Relaxed crystal structures

PdBi (P63/mmc), relaxed in r2SCAN+rVV10:
{"group": "P6_3/mmc", "cell": {"a": 4.244, "c": 5.714}, "sites": [["Pd", "2a", 0, 0, 0], ["Bi", "2c", "1/3", "2/3", 0.25]]}

KPd3Bi2Te2 (P-3m1), relaxed in r2SCAN+rVV10:
{"group": "P-3m1", "cell": {"a": 4.28, "c": 13.003}, "sites": [["Pd", "1a", 0, 0, 0], ["Bi", "2d", "1/3", "2/3", 0.1112], ["Pd", "2c", 0, 0, 0.2195], ["Te", "2d", "2/3", "1/3", 0.309], ["K", "1b", 0, 0, 0.5]]}

Na2LaPdBi4 (P4/nmm), relaxed in r2SCAN+rVV10:
{"group": "P4/nmm", "origin": 2, "cell": {"a": 4.719, "c": 19.659}, "sites": [["Pd", "2b", 0.75, 0.25, 0.5], ["Bi", "2c", 0.25, 0.25, 0.5756], ["La", "2c", 0.25, 0.25, 0.3814], ["Bi", "4f", 0.75, 0.25, 0.2505], ["Bi", "2a", 0.75, 0.25, 0], ["Na", "2c", 0.25, 0.25, 0.1262], ["Na", "2c", 0.25, 0.25, 0.8746]]}

Na2SrPdBi4 (P4/nmm), relaxed in r2SCAN+rVV10:
{"group": "P4/nmm", "origin": 2, "cell": {"a": 4.732, "c": 19.952}, "sites": [["Pd", "2b", 0.75, 0.25, 0.5], ["Bi", "2c", 0.25, 0.25, 0.5715], ["Sr", "2c", 0.25, 0.25, 0.377], ["Bi", "4f", 0.75, 0.25, 0.2453], ["Bi", "2a", 0.75, 0.25, 0], ["Na", "2c", 0.25, 0.25, 0.1235], ["Na", "2c", 0.25, 0.25, 0.8771]]}

SrPd2Bi2 (P4/nmm), relaxed in r2SCAN+rVV10:
{"group": "P4/nmm", "origin": 2, "cell": {"a": 4.818, "c": 10.843}, "sites": [["Pd", "2b", 0.75, 0.25, 0.5], ["Bi", "2c", 0.25, 0.25, 0.6239], ["Sr", "2c", 0.25, 0.25, 0.2633], ["Bi", "2a", 0.75, 0.25, 0], ["Pd", "2c", 0.25, 0.25, 0.8713]]}

Na2CaPdBi4 (P4/nmm), relaxed in r2SCAN+rVV10:
{"group": "P4/nmm", "origin": 2, "cell": {"a": 4.711, "c": 19.246}, "sites": [["Pd", "2b", 0.75, 0.25, 0.5], ["Bi", "2c", 0.25, 0.25, 0.5765], ["Ca", "2c", 0.25, 0.25, 0.3838], ["Bi", "4f", 0.75, 0.25, 0.2544], ["Bi", "2a", 0.75, 0.25, 0], ["Na", "2c", 0.25, 0.25, 0.1276], ["Na", "2c", 0.25, 0.25, 0.8729]]}
